Relaxed structures: P63/mcm Hf5Ge3(10-11) on Fddd TiSi2(111)

1 cell of Hf5Ge3(10-11) on 3 of TiSi2(111), with [1-210] along [2-1-1]; the film is strained by +1.2% and −4.4% in the plane and +1.3% along its normal. The learned potential PET-MAD placed the film on the substrate, for up to three pairs of terminations. DFT then relaxed up to 6 Å on each side of the interface, with the rest of the substrate held and the rest of the film rigid, and the same atoms of each slab alone.

The interface (18 Ge, 30 Hf, 48 Si and 24 Ti atoms), relaxed in r2SCAN+rVV10:
120
Lattice="5.956 4.729 0 -8.3134 4.729 0 0 0 40.32" pbc="T T F"
Si -5.919 3.969 6.54
Si -1.162 3.969 6.54
Si 3.594 3.969 6.54
Si 0.135 2.034 7.118
Si -3.422 6.763 7.118
Si 1.334 6.763 7.118
Ti -3.495 4.309 7.463
Ti 1.262 4.309 7.463
Ti -2.295 9.039 7.463
Ti -2.32 1.538 8.263
Ti -5.877 6.267 8.263
Ti -1.121 6.267 8.263
Si -5.832 3.755 8.874
Si -1.075 3.755 8.874
Si 3.681 3.755 8.874
Si 0.089 0.939 9.605
Si -3.468 5.668 9.605
Si 1.288 5.668 9.605
Si -3.538 3.168 9.877
Si 1.218 3.168 9.877
Si -2.339 7.897 9.877
Si -5.939 5.144 10.851
Si -1.183 5.144 10.851
Si 3.574 5.144 10.851
Ti -1.125 2.582 11.161
Ti -4.682 7.311 11.161
Ti 0.074 7.311 11.161
Ti -3.515 4.511 12.068
Ti 1.241 4.511 12.068
Ti -2.316 9.24 12.068
Si -3.495 1.989 12.392
Si 1.262 1.989 12.392
Si -2.295 6.718 12.392
Si -5.873 3.903 13.321
Si -1.116 3.903 13.321
Si 3.64 3.903 13.321
Si -1.179 1.402 13.602
Si -4.736 6.131 13.602
Si 0.021 6.131 13.602
Si -3.557 3.315 14.531
Si 1.2 3.315 14.531
Si -2.357 8.044 14.531
Ti -7.093 5.522 14.855
Ti -2.337 5.522 14.855
Ti 2.42 5.522 14.855
Ti 0.03 7.443 15.749
Ti -1.166 2.704 15.791
Ti -4.712 7.432 15.836
Si 0.067 4.885 16.008
Si -4.688 4.908 16.146
Si 4.802 4.918 16.106
Si -3.502 2.098 17.047
Si -2.345 6.866 17.049
Si 1.268 2.136 17.065
Si -7.131 4.38 17.238
Si -2.406 4.327 17.308
Si 2.367 4.349 17.348
Si -0.015 6.256 17.949
Si -1.197 1.533 18.216
Si -4.696 6.173 18.364
Ti -0.056 3.773 18.52
Ti 4.712 3.765 18.641
Ti -4.708 3.67 18.696
Ti -2.251 5.541 19.498
Ti -7.13 5.577 19.466
Si -1.3 7.855 19.468
Ti 2.506 5.546 19.641
Si 2.15 3.119 19.696
Si -2.311 3.046 19.953
Si 0.167 6.087 20.218
Si -0.967 0.942 20.686
Si -5.725 4.032 21.104
Hf -4.589 6.367 21.216
Hf -0.016 3.616 21.485
Hf -1.535 7.033 22.089
Ge -2.672 4.625 22.381
Ge 1.213 5.884 22.382
Ge 4.623 3.889 22.592
Hf -7.34 5.488 22.723
Hf -2.286 1.906 22.761
Hf -4.893 3.619 23.695
Hf 2.239 3.553 23.746
Ge -0.195 2.627 24.342
Hf -0.645 5.362 24.326
Hf -3.611 6.347 24.711
Ge -1.408 8.058 24.78
Hf 4.623 4.994 25.096
Ge 2.02 5.996 25.162
Hf -2.471 3.349 25.941
Hf -6.626 5.669 25.921
Ge 3.147 3.09 26.447
Hf 0.544 4.103 26.582
Ge -1.689 5.725 26.917
Hf 0.518 7.402 26.981
Hf -2.629 8.328 27.299
Ge -0.55 1.679 27.403
Hf 3.041 5.446 28.005
Hf -4.076 5.567 28.061
Ge -6.44 4.603 28.663
Hf 1.596 2.689 28.752
Hf -1.593 3.596 29.096
Ge 0.638 5.314 29.137
Hf -1.6 6.934 29.484
Ge -4.182 7.907 29.623
Hf -0.393 0.617 30.198
Hf -4.559 2.924 30.255
Ge -3.102 5.048 30.879
Hf -5.696 6 30.961
Ge 0.412 2.979 31.256
Hf 2.636 4.656 31.351
Hf -0.52 5.582 31.67
Ge -0.869 8.38 31.796
Hf -2.02 2.741 32.329
Hf -3.273 7.385 32.382
Ge 1.583 6.524 33.048
Hf 0.336 0.948 33.209
Hf -4.633 4.534 33.294
Ge 2.608 2.42 33.546
Ge -2.107 5.103 33.839
Hf 0.431 4.059 33.876

The strained slab of P63/mcm Hf5Ge3(10-11) alone (18 Ge and 30 Hf atoms), relaxed in r2SCAN+rVV10:
48
Lattice="5.956 4.729 0 -8.3134 4.729 0 0 0 25.6" pbc="T T F"
Hf -0.194 3.613 6.778
Hf -4.682 6.123 6.911
Ge 1.039 5.942 7.013
Hf -1.49 7.002 7.187
Ge 4.602 3.84 7.439
Hf 0.834 0.727 7.817
Hf -2.377 1.739 7.801
Ge -2.606 4.521 7.784
Hf 2.186 3.643 8.65
Hf -4.974 3.532 8.702
Ge -0.203 2.662 9.369
Hf -0.505 5.463 9.384
Hf -3.62 6.341 9.752
Ge -1.443 8.074 9.789
Hf 4.635 4.992 10.095
Ge 2.059 6.002 10.209
Hf -2.453 3.401 10.846
Hf -6.621 5.687 10.912
Ge 3.125 3.12 11.436
Hf 0.543 4.118 11.602
Ge -1.69 5.736 11.93
Hf 0.517 7.441 11.965
Hf -2.643 8.348 12.299
Ge -0.565 1.699 12.403
Hf 3.026 5.466 13.004
Hf -4.09 5.587 13.06
Ge -6.455 4.623 13.662
Hf 1.581 2.709 13.752
Hf -1.607 3.616 14.095
Ge 0.623 5.334 14.137
Hf -1.615 6.954 14.484
Ge -4.197 7.927 14.623
Hf -0.408 0.636 15.197
Hf -4.573 2.943 15.255
Ge -3.117 5.068 15.878
Hf -5.711 6.02 15.961
Ge 0.398 2.998 16.255
Hf 2.621 4.676 16.351
Hf -0.535 5.602 16.67
Ge -0.884 8.4 16.795
Hf -2.034 2.761 17.328
Hf -3.287 7.405 17.382
Ge 1.568 6.544 18.048
Hf 0.321 0.968 18.209
Hf -4.647 4.553 18.294
Ge 2.593 2.44 18.545
Ge -2.122 5.123 18.838
Hf 0.416 4.079 18.875

The interface (18 Ge, 30 Hf, 48 Si and 24 Ti atoms), relaxed in r2SCAN+rVV10:
120
Lattice="5.956 4.729 0 -8.3134 4.729 0 0 0 40.32" pbc="T T F"
Si -5.919 3.969 6.527
Si -1.162 3.969 6.527
Si 3.594 3.969 6.527
Si 0.135 2.034 7.105
Si -3.422 6.763 7.105
Si 1.334 6.763 7.105
Ti -3.495 4.309 7.449
Ti 1.262 4.309 7.449
Ti -2.295 9.039 7.449
Ti -2.32 1.538 8.25
Ti -5.877 6.267 8.25
Ti -1.121 6.267 8.25
Si -5.832 3.755 8.861
Si -1.075 3.755 8.861
Si 3.681 3.755 8.861
Si 0.089 0.939 9.591
Si -3.468 5.668 9.591
Si 1.288 5.668 9.591
Si -3.538 3.168 9.863
Si 1.218 3.168 9.863
Si -2.339 7.897 9.863
Si -5.939 5.144 10.838
Si -1.183 5.144 10.838
Si 3.574 5.144 10.838
Ti -1.125 2.582 11.148
Ti -4.682 7.311 11.148
Ti 0.074 7.311 11.148
Ti -3.515 4.511 12.054
Ti 1.241 4.511 12.054
Ti -2.316 9.24 12.054
Si -3.495 1.989 12.378
Si 1.262 1.989 12.378
Si -2.295 6.718 12.378
Si -5.873 3.903 13.307
Si -1.116 3.903 13.307
Si 3.64 3.903 13.307
Si -1.179 1.402 13.588
Si -4.736 6.131 13.588
Si 0.021 6.131 13.588
Si -3.557 3.315 14.517
Si 1.2 3.315 14.517
Si -2.357 8.044 14.517
Ti -7.093 5.522 14.841
Ti -2.337 5.522 14.841
Ti 2.42 5.522 14.841
Ti -1.172 2.725 15.788
Ti 0.041 7.42 15.779
Ti -4.729 7.452 15.774
Si -4.7 4.907 16.043
Si 0.055 4.907 16.111
Si 4.824 4.947 16.075
Si -2.323 6.818 16.959
Si -3.496 2.112 17.07
Si 1.212 2.112 17.063
Si -7.156 4.322 17.271
Si -2.388 4.333 17.319
Si 2.315 4.345 17.331
Si -4.919 6.255 18.067
Si 0.038 6.245 18.226
Si -1.075 1.527 18.364
Ti -3.617 8.404 18.359
Ti -4.753 3.717 18.648
Ti 0.046 3.81 18.654
Ti -2.897 5.755 19.401
Ti -6.894 5.56 19.522
Ti 2.533 5.665 19.532
Si -1.35 7.736 19.669
Si -2.322 3.319 19.753
Si 2.389 3.124 20.058
Si 5.223 4.664 20.467
Si 0.702 7.134 20.853
Hf -0.324 2.303 21.249
Si -4.536 4.811 21.429
Ge 1.033 4.623 21.538
Hf -1.541 5.39 21.691
Ge -3.53 7.184 21.928
Hf 3.57 4.891 22.396
Hf -1.088 8.669 22.36
Ge -2.473 2.916 22.738
Hf 2.314 2.062 23.015
Hf 1.149 6.724 23.483
Ge -0.09 1.124 23.852
Hf -0.291 3.995 23.908
Hf -3.59 4.834 24.262
Ge -1.344 6.508 24.355
Hf -3.546 8.144 24.589
Ge 2.211 4.373 24.835
Hf -2.3 1.8 25.438
Hf -6.517 4.127 25.457
Ge -5.093 6.298 25.981
Hf 0.634 2.545 26.151
Ge -1.593 4.18 26.439
Hf 0.645 5.851 26.553
Hf -2.541 6.776 26.843
Ge 5.494 4.855 26.947
Hf 3.128 3.894 27.549
Hf -3.988 4.014 27.605
Ge -0.396 7.78 28.207
Hf -6.633 5.859 28.31
Hf -1.495 2.034 28.656
Ge 0.729 3.747 28.688
Hf -1.513 5.367 29.007
Ge -4.101 6.387 29.159
Hf 1.514 6.08 29.784
Hf -2.643 8.509 29.768
Ge -3.005 3.487 30.445
Hf -5.587 4.459 30.49
Ge 0.516 1.402 30.841
Hf 2.686 3.155 30.92
Hf -0.451 3.993 31.203
Ge -0.71 6.807 31.262
Hf -1.915 1.194 31.941
Hf -3.156 5.909 31.918
Ge 1.604 5.061 32.662
Hf -1.82 8.702 32.839
Hf -4.567 3.104 32.879
Ge -5.602 5.672 33.033
Hf 0.566 2.517 33.447
Ge -1.96 3.483 33.544
Hf -0.767 5.838 33.851

The strained slab of P63/mcm Hf5Ge3(10-11) alone (18 Ge and 30 Hf atoms), relaxed in r2SCAN+rVV10:
48
Lattice="5.956 4.729 0 -8.3134 4.729 0 0 0 25.6" pbc="T T F"
Hf -0.157 2.077 6.561
Ge 1.028 4.459 6.75
Hf -1.518 5.433 6.992
Ge -3.65 7.01 7.28
Hf 3.583 4.862 7.546
Hf -1.454 8.659 7.577
Ge -2.531 2.901 7.73
Hf 2.225 2.052 8.438
Hf 1.016 6.717 8.488
Ge -0.197 1.116 9.148
Hf -0.417 3.945 9.164
Hf -3.598 4.819 9.453
Ge -1.4 6.525 9.569
Hf -3.628 8.169 9.866
Ge 2.116 4.438 9.979
Hf -2.407 1.843 10.629
Hf -6.571 4.138 10.653
Ge -5.133 6.284 11.215
Hf 0.587 2.576 11.383
Ge -1.658 4.192 11.675
Hf 0.569 5.868 11.759
Hf -2.594 6.8 12.065
Ge 5.44 4.88 12.169
Hf 3.075 3.918 12.77
Hf -4.042 4.039 12.826
Ge -0.45 7.804 13.428
Hf -6.686 5.883 13.532
Hf -1.548 2.058 13.877
Ge 0.675 3.771 13.909
Hf -1.566 5.391 14.228
Ge -4.155 6.412 14.38
Hf 1.46 6.104 15.006
Hf -2.697 8.534 14.989
Ge -3.058 3.512 15.667
Hf -5.64 4.484 15.712
Ge 0.463 1.427 16.062
Hf 2.633 3.179 16.141
Hf -0.505 4.017 16.424
Ge -0.763 6.831 16.484
Hf -3.209 5.934 17.139
Hf -1.969 1.219 17.163
Ge 1.551 5.086 17.883
Hf -4.62 3.128 18.101
Hf -1.873 8.727 18.06
Ge -5.656 5.697 18.255
Hf 0.513 2.541 18.668
Ge -2.014 3.507 18.765
Hf -0.82 5.862 19.073

The interface (18 Ge, 30 Hf, 48 Si and 24 Ti atoms), relaxed in r2SCAN+rVV10:
120
Lattice="5.956 4.729 0 -8.3134 4.729 0 0 0 40.32" pbc="T T F"
Si -5.919 3.969 6.594
Si -1.162 3.969 6.594
Si 3.594 3.969 6.594
Si 0.135 2.034 7.172
Si -3.422 6.763 7.172
Si 1.334 6.763 7.172
Ti -3.495 4.309 7.517
Ti 1.262 4.309 7.517
Ti -2.295 9.039 7.517
Ti -2.32 1.538 8.317
Ti -5.877 6.267 8.317
Ti -1.121 6.267 8.317
Si -5.832 3.755 8.928
Si -1.075 3.755 8.928
Si 3.681 3.755 8.928
Si 0.089 0.939 9.659
Si -3.468 5.668 9.659
Si 1.288 5.668 9.659
Si -3.538 3.168 9.931
Si 1.218 3.168 9.931
Si -2.339 7.897 9.931
Si -5.939 5.144 10.905
Si -1.183 5.144 10.905
Si 3.574 5.144 10.905
Ti -1.125 2.582 11.215
Ti -4.682 7.311 11.215
Ti 0.074 7.311 11.215
Ti -3.515 4.511 12.122
Ti 1.241 4.511 12.122
Ti -2.316 9.24 12.122
Si -3.495 1.989 12.446
Si 1.262 1.989 12.446
Si -2.295 6.718 12.446
Si -5.873 3.903 13.375
Si -1.116 3.903 13.375
Si 3.64 3.903 13.375
Si -1.179 1.402 13.656
Si -4.736 6.131 13.656
Si 0.021 6.131 13.656
Si -3.557 3.315 14.585
Si 1.2 3.315 14.585
Si -2.357 8.044 14.585
Ti -7.093 5.522 14.909
Ti -2.337 5.522 14.909
Ti 2.42 5.522 14.909
Ti -1.17 2.709 15.834
Ti -4.727 7.447 15.832
Ti 0.036 7.43 15.845
Si -4.691 4.907 16.117
Si 0.063 4.894 16.141
Si 4.83 4.892 16.098
Si -3.499 2.12 17.099
Si 1.241 2.152 17.098
Si -2.31 6.859 17.116
Si -7.161 4.351 17.349
Si 2.389 4.329 17.407
Si -2.4 4.355 17.364
Si -1.194 1.508 18.096
Si -4.741 6.275 18.12
Si 0.02 6.207 18.181
Ti -4.777 3.75 18.585
Ti -3.544 8.487 18.711
Ti 0.032 3.705 18.823
Ti -7.012 5.617 19.516
Ti -2.387 5.626 19.616
Ti 2.453 5.644 19.591
Si -2.425 3.198 19.706
Si -1.197 7.839 19.923
Si 2.363 3.201 20.071
Si -0.936 1.347 20.448
Si -4.701 6.014 20.505
Si -0.01 5.839 20.565
Hf -4.558 3.362 21.429
Hf 4.504 3.666 21.81
Ge -7.101 4.481 21.932
Ge -2.542 1.717 22.222
Hf 1.351 4.618 22.316
Ge -3.355 5.67 22.53
Hf -1.01 6.678 22.924
Hf 0.037 1.81 23.191
Ge 2.514 2.69 23.783
Hf -5.444 4.633 23.938
Hf -2.357 3.767 24.244
Ge 1.362 6.74 24.244
Hf 3.641 5.041 24.548
Ge -2.109 8.836 24.653
Hf -3.567 6.719 25.296
Hf 0.589 4.395 25.369
Ge -0.86 2.241 25.945
Hf -6.588 5.975 26.078
Ge -4.328 4.383 26.439
Hf -0.593 7.368 26.419
Hf 2.56 6.473 26.765
Ge 2.849 3.644 26.861
Hf -1.934 4.491 27.544
Hf 5.219 4.611 27.488
Ge 0.431 5.454 28.146
Hf 0.711 2.646 28.25
Ge -6.654 4.747 28.614
Hf -4.456 6.47 28.582
Hf -4.413 3.144 28.947
Ge -1.825 2.127 29.105
Hf 2.662 4.721 29.626
Hf -1.47 7.161 29.746
Hf -0.327 4.036 30.444
Ge -2.914 5.029 30.369
Ge 1.903 2.381 30.773
Hf -0.294 0.64 30.859
Hf -5.474 4.5 31.164
Ge 0.757 6.433 31.203
Hf -2.759 2.614 31.854
Hf -3.985 7.321 31.882
Hf 1.89 4.519 32.735
Hf -1.351 5.455 32.8
Ge -1.594 8.263 32.789
Ge -0.319 2.836 33.032
Hf -6.411 6.055 33.407
Ge -3.92 4.988 33.493
Hf 4.635 5.137 33.762
Hf 0.843 7.377 33.819

The strained slab of P63/mcm Hf5Ge3(10-11) alone (18 Ge and 30 Hf atoms), relaxed in r2SCAN+rVV10:
48
Lattice="5.956 4.729 0 -8.3134 4.729 0 0 0 25.6" pbc="T T F"
Hf -4.485 3.034 6.746
Ge -7.057 4.101 6.744
Ge -2.32 1.381 6.992
Hf -3.628 8.176 7.372
Hf 1.334 4.721 7.463
Ge -3.297 5.46 7.466
Hf 0.091 1.629 8.201
Hf -1.024 6.503 8.321
Ge 2.465 2.682 8.839
Hf -5.458 4.632 8.875
Hf -2.29 3.607 9.183
Ge 1.393 6.76 9.406
Hf 3.634 5.039 9.621
Ge -2.086 8.787 9.743
Hf 0.617 4.376 10.431
Hf -3.553 6.673 10.357
Ge -0.799 2.195 10.969
Hf -6.53 5.928 11.123
Ge -4.276 4.307 11.427
Hf -0.572 7.367 11.537
Ge 2.892 3.598 11.905
Hf 2.629 6.428 11.854
Hf 5.26 4.584 12.54
Hf -1.893 4.463 12.596
Ge 0.471 5.427 13.198
Hf 0.751 2.619 13.302
Hf -4.415 6.442 13.634
Ge -6.614 4.72 13.666
Hf -4.373 3.116 13.998
Ge -1.784 2.1 14.157
Hf 2.702 4.694 14.678
Hf -1.43 7.133 14.798
Ge -2.874 5.001 15.42
Hf -0.286 4.009 15.495
Ge 1.944 2.354 15.825
Hf -0.254 0.613 15.911
Hf -5.433 4.472 16.216
Ge 0.797 6.406 16.255
Hf -2.718 2.586 16.906
Hf -3.945 7.293 16.934
Hf 1.93 4.492 17.787
Ge -1.553 8.236 17.841
Hf -1.311 5.428 17.852
Ge -0.279 2.808 18.084
Ge -3.879 4.961 18.545
Hf -6.371 6.027 18.459
Hf 4.675 5.109 18.814
Hf 0.884 7.349 18.871
